Relaxed surfaces of CuLi7Si4O12 (P1)

Miller indices refer to the conventional cell with roughly a = 5.4 Å, b = 5.4 Å, c = 9.4 Å, alpha = 90.0°, beta = 90.0°, gamma = 119.9°. A slab's termination, or an adsorbate's site, needn't be the most stable one. Unless it was free, the lattice is the bulk crystal's, which may come from another functional.

A (100) slab (3 Cu, 21 Li, 36 O and 12 Si atoms), relaxed in r2SCAN with the first 24 atoms held:
72
Lattice="5.4112 0 0 0.0216 9.408 0 0 0 27.0906" pbc="T T F"
Cu 0.639 0.018 11.777
Li 4.56 2.387 11.986
Li 0.859 4.661 12.008
Li 4.587 6.981 12.004
O 4.257 8.897 12.242
O 1.022 2.034 12.261
O 4.38 4.29 12.29
O 1.064 6.591 12.3
O 3.299 1.586 13.609
Si 1.781 2.32 13.641
Si 3.601 9.34 13.63
O 2.115 3.961 13.674
Si 3.648 4.658 13.662
O 3.335 6.304 13.682
Si 1.786 6.977 13.672
O 2.1 8.625 13.742
O 4.478 8.96 14.918
O 1.03 1.918 14.991
O 4.399 4.246 15.008
O 1.03 6.562 15.014
Li 0.871 9.39 15.227
Li 4.582 2.335 15.271
Li 0.842 4.666 15.293
Li 4.596 7.021 15.314
Cu 2.983 0.471 7.328
Li 1.845 2.609 7.372
Li 1.973 6.876 7.423
O 3.722 2.158 7.497
Li 3.571 4.687 7.475
O 1.581 8.732 7.507
O 1.716 4.41 7.612
O 3.782 6.514 7.639
O 0.596 1.572 8.751
Si 0.896 9.312 8.849
Si 4.518 2.338 8.892
O 4.854 3.974 8.951
Si 0.963 4.704 8.984
Si 4.488 6.99 8.972
O 4.8 8.638 8.993
O 0.638 6.337 9.058
O 3.786 1.915 10.243
O 1.754 9.028 10.181
O 1.707 4.231 10.316
O 3.728 6.617 10.332
Li 3.592 9.385 10.504
Li 1.92 2.323 10.583
Li 3.54 4.721 10.617
Li 1.887 7.091 10.624
Cu 3.327 9.377 16.486
Li 1.852 2.358 16.689
Li 3.555 4.631 16.714
Li 1.88 6.934 16.711
O 3.738 1.994 16.94
O 1.644 4.273 16.988
O 3.795 6.564 16.999
O 1.523 8.845 16.973
O 0.586 1.537 18.333
Si 4.472 2.262 18.342
O 4.798 3.91 18.391
Si 0.93 4.595 18.387
Si 4.476 6.926 18.404
Si 0.894 9.286 18.385
O 0.616 6.247 18.454
O 4.798 8.572 18.51
O 3.69 1.829 19.651
O 1.711 4.12 19.683
O 3.655 6.483 19.691
O 1.745 8.927 19.676
Li 1.898 2.262 19.811
Li 3.482 4.627 19.842
Li 1.909 7.05 19.844
Li 3.518 9.388 19.794
